Relaxed point defects in In2SbP (I-42d)

Each is one defect in a periodic cell, named by the atoms that it adds and removes. Nearby atoms may have rearranged, and its site needn't be the most stable one. Unless it was free, the lattice is the bulk crystal's, which may come from another functional.

One In vacancy (In31P16Sb16, net moment 0.3 μB), relaxed in r2SCAN+rVV10:
63
Lattice="-12.4157 0 0 0 -12.4157 0 18.6236 18.6236 12.3229" pbc="T T T"
P -3.122 -9.326 0.046
Sb -12.404 -6.165 0.002
Sb -6.184 -6.176 0
P -9.357 -3.086 0.047
P -9.303 -9.298 0.072
In -1.354 -1.19 0.802
Sb 1.649 1.385 1.301
In -1.737 -7.748 1.508
In -4.377 -4.579 1.508
In -7.959 -1.53 1.52
In -7.923 -7.724 1.601
In 1.747 -4.622 1.62
In -4.429 1.535 1.602
Sb -0.095 -2.92 2.883
P -2.92 -0.089 2.875
P 3.097 0.088 3.045
Sb 0.075 3.068 3.038
P -3.072 -6.185 3.063
P 3.109 -6.194 3.122
Sb -6.189 -3.08 3.071
Sb -6.189 3.102 3.128
In -4.535 -1.326 4.525
In 1.511 -1.337 4.549
In -1.553 1.284 4.538
In -1.532 -4.754 4.55
In 4.689 -4.849 4.636
In -4.629 4.899 4.626
In 4.674 1.353 4.682
In 1.577 4.861 4.664
Sb 3.091 -3.081 6.122
P -0.014 -0.01 6.146
Sb -3.082 3.081 6.115
P -0.051 6.23 6.146
P 6.256 -0.066 6.15
Sb 3.095 3.09 6.214
P 6.223 6.213 6.185
Sb 9.286 9.296 6.188
In 1.303 1.532 7.715
In 7.558 1.545 7.698
In 4.879 4.646 7.728
In 10.975 4.684 7.741
In 1.338 7.773 7.686
In 4.9 10.767 7.744
In 11.06 10.856 7.701
In 7.544 7.74 7.789
P 12.349 3.093 9.232
Sb 3.106 6.211 9.245
Sb 3.089 12.356 9.208
P 6.225 3.107 9.266
P 12.379 9.285 9.257
Sb 9.284 12.374 9.27
Sb 9.134 6.11 9.429
P 6.12 9.141 9.415
In 13.948 4.418 10.73
In 4.616 14.148 10.718
In 10.82 7.909 10.785
In 7.693 10.615 10.806
In 13.961 10.619 10.786
In 10.796 14.187 10.802
In 4.658 7.664 11.118
In 7.41 4.501 11.155
Sb 12.448 6.212 12.318
P 15.582 15.589 12.253

Zn in place of one In atom (In23P12Sb12Zn, charge -1), loosely relaxed in r2SCAN+rVV10:
48
Lattice="3.1039 -9.3118 -6.1615 3.1039 9.3118 -6.1615 9.3118 -3.1039 6.1615" pbc="T T T"
Sb 6.193 -3.109 -9.215
In 7.779 -1.292 -7.754
In 4.703 1.398 -7.755
In 4.667 -4.896 -7.647
Sb 9.284 -3.085 -6.173
P 6.21 0.014 -6.182
Sb 3.121 3.112 -6.174
P 6.138 -6.292 -6.081
Sb 3.219 -9.199 -6.026
Zn 4.972 -7.745 -4.614
In 7.512 -4.675 -4.645
In 13.804 -4.617 -4.642
In 4.869 -1.534 -4.63
In 11.075 -1.546 -4.635
In 7.547 1.564 -4.623
In 4.861 4.681 -4.612
P 6.143 -9.216 -3.167
Sb 3.222 -6.289 -3.211
Sb 9.306 -6.189 -3.082
P 6.198 -3.102 -3.084
P 12.428 -3.088 -3.089
Sb 3.108 -0.001 -3.064
Sb 9.311 0.005 -3.081
P 6.196 3.109 -3.072
In 7.73 -7.984 -1.57
In 4.597 -4.463 -1.582
In 10.909 -10.68 -1.485
In 10.873 -4.432 -1.548
In 7.746 -1.757 -1.535
In 1.505 -1.711 -1.478
In 4.625 1.794 -1.505
In 10.863 1.775 -1.537
In 7.754 4.464 -1.537
P 9.311 -9.294 -0.01
Sb 6.198 -6.192 -0.02
Sb 12.405 -6.201 0.007
P 3.107 -3.09 0
P 9.315 -3.097 0
Sb 6.211 0.018 0.007
P 9.32 3.127 0.004
In 7.962 -4.655 1.54
In 10.67 -1.545 1.548
In 10.679 -7.783 1.585
In 4.425 -1.514 1.567
In 7.98 1.569 1.555
P 9.319 -6.192 3.094
Sb 6.218 -3.082 3.093
P 9.319 0.003 3.092

Zn in place of one In atom (In23P12Sb12Zn, charge +1), loosely relaxed in r2SCAN+rVV10:
48
Lattice="3.1039 -9.3118 -6.1615 3.1039 9.3118 -6.1615 9.3118 -3.1039 6.1615" pbc="T T T"
Sb 6.577 -0.045 -11.945
P 8.636 -0.058 -9.876
Sb 6.174 -3.201 -9.221
In 7.65 -1.284 -7.819
In 4.636 -4.899 -7.663
In 4.65 1.369 -7.731
Sb 9.334 -2.989 -6.279
P 6.244 -6.164 -6.156
P 6.173 0.004 -6.184
P 6.282 6.079 -6.17
P 12.484 0 -6.088
Sb 9.273 3.096 -6.12
In 7.573 -4.531 -4.723
Zn 4.984 -7.275 -4.625
In 13.805 -4.673 -4.582
In 4.852 -1.545 -4.619
In 11.057 -1.536 -4.602
In 7.523 1.498 -4.6
In 4.872 4.617 -4.608
Sb 3.122 -6.234 -3.164
Sb 9.323 -6.168 -3.183
P 6.225 -3.093 -3.101
P 12.411 -3.113 -3.097
P 6.218 3.077 -3.065
Sb 3.118 -0.009 -3.048
Sb 9.307 0.003 -3.049
P 12.386 3.185 -2.999
In 4.683 -4.508 -1.625
In 10.881 -4.457 -1.533
In 1.632 -1.799 -1.453
In 7.761 -1.78 -1.528
In 4.658 1.765 -1.51
In 10.856 1.772 -1.513
In 7.763 4.445 -1.548
In 10.956 -10.675 -1.411
In 7.914 -7.815 -1.425
Sb 12.408 -6.219 0.013
P 9.32 -3.121 -0.006
Sb 6.214 -0.016 0.01
Sb 12.412 -0.007 -0.005
P 9.321 3.118 0.027
In 10.68 -1.588 1.547
In 4.342 -1.506 1.468
In 10.648 -7.67 1.641
In 7.956 -4.609 1.558
In 7.999 1.509 1.555
Sb 6.205 -3.033 3.14
P 9.338 -0.068 3.125

One interstitial H atom (HIn16P8Sb8, net moment 0.8 μB), relaxed in r2SCAN+rVV10 with the lattice free:
33
Lattice="6.2547 6.2287 0.0225 6.2318 -6.2058 0.009 18.6984 0.0212 -12.3612" pbc="T T T"
P 22.225 2.82 -11.995
H 23.113 2.029 -11.188
In 23.136 -1.476 -10.86
In 20.354 1.545 -10.755
In 26.655 1.615 -10.843
In 23.255 4.821 -10.704
P 21.789 0.023 -9.253
P 15.536 0.092 -9.277
Sb 18.642 3.187 -9.279
Sb 18.741 -3.031 -9.225
In 17.11 -4.822 -7.782
In 13.998 -1.314 -7.77
In 20.313 -1.328 -7.653
In 17.117 1.409 -7.722
Sb 15.546 -3.078 -6.23
P 12.435 0.032 -6.239
P 18.692 0.049 -6.197
Sb 15.602 3.129 -6.105
In 13.792 -4.633 -4.672
In 17.293 -1.494 -4.694
In 13.747 1.582 -4.67
In 11.118 -1.498 -4.65
P 12.386 3.141 -3.163
P 12.478 -3.058 -3.116
Sb 9.323 0.018 -3.112
Sb 15.529 0.04 -3.121
In 4.735 1.689 -1.669
In 7.815 -1.881 -1.642
In 10.852 1.818 -1.586
In 7.786 4.477 -1.543
Sb 6.303 -0.071 -0.072
Sb 12.446 0.076 -0.043
P 9.337 3.151 0.004
